Relaxed crystal structures

NbNi2 (I4/mmm), relaxed in r2SCAN:
{"group": "I4/mmm", "cell": {"a": 3.158, "c": 7.815}, "sites": [["Nb", "2a", 0, 0, 0], ["Ni", "4e", 0, 0, 0.3329]]}

NbNiPt (Imm2), relaxed in r2SCAN:
{"group": "Imm2", "cell": {"a": 2.792, "b": 3.75, "c": 8.265}, "sites": [["Nb", "2a", 0, 0, 0], ["Ni", "2a", 0, 0, 0.3398], ["Pt", "2a", 0, 0, 0.6754]]}

NbNiPd (Imm2), relaxed in r2SCAN:
{"group": "Imm2", "cell": {"a": 2.819, "b": 3.673, "c": 8.275}, "sites": [["Nb", "2a", 0, 0, 0], ["Ni", "2a", 0, 0, 0.3434], ["Pd", "2a", 0, 0, 0.6784]]}

NbNiPt (Ama2), no spin, relaxed in r2SCAN:
{"group": "Ama2", "cell": {"a": 4.62, "b": 4.665, "c": 8.161}, "sites": [["Nb", "4b", 0.25, 0.2325, 0], ["Ni", "4b", 0.25, 0.2176, 0.3411], ["Pt", "4b", 0.25, 0.2187, 0.6713]]}

NbNiPt (I4mm), relaxed in r2SCAN:
{"group": "I4mm", "cell": {"a": 3.283, "c": 8.174}, "sites": [["Nb", "2a", 0, 0, 0], ["Ni", "2a", 0, 0, 0.3418], ["Pt", "2a", 0, 0, 0.6708]]}

NbVNi2Pt2 (P4/mmm), no spin, relaxed in r2SCAN:
{"group": "P4/mmm", "cell": {"a": 3.192, "c": 8.141}, "sites": [["Nb", "1a", 0, 0, 0], ["Ni", "2h", 0.5, 0.5, 0.1577], ["Pt", "2g", 0, 0, 0.3322], ["V", "1d", 0.5, 0.5, 0.5]]}

NbNiPt (P42nm), no spin, relaxed in r2SCAN:
{"group": "P4_2nm", "cell": {"a": 4.642, "c": 8.163}, "sites": [["Nb", "4c", 0.2381, 0.2381, 0], ["Ni", "4c", 0.2276, 0.2276, 0.3411], ["Pt", "4c", 0.2282, 0.2282, 0.6711]]}

NbNiPt (P42nm), relaxed in r2SCAN:
{"group": "P4_2nm", "cell": {"a": 4.642, "c": 8.163}, "sites": [["Nb", "4c", 0.2381, 0.2381, 0], ["Ni", "4c", 0.2276, 0.2276, 0.3411], ["Pt", "4c", 0.2282, 0.2282, 0.6711]]}
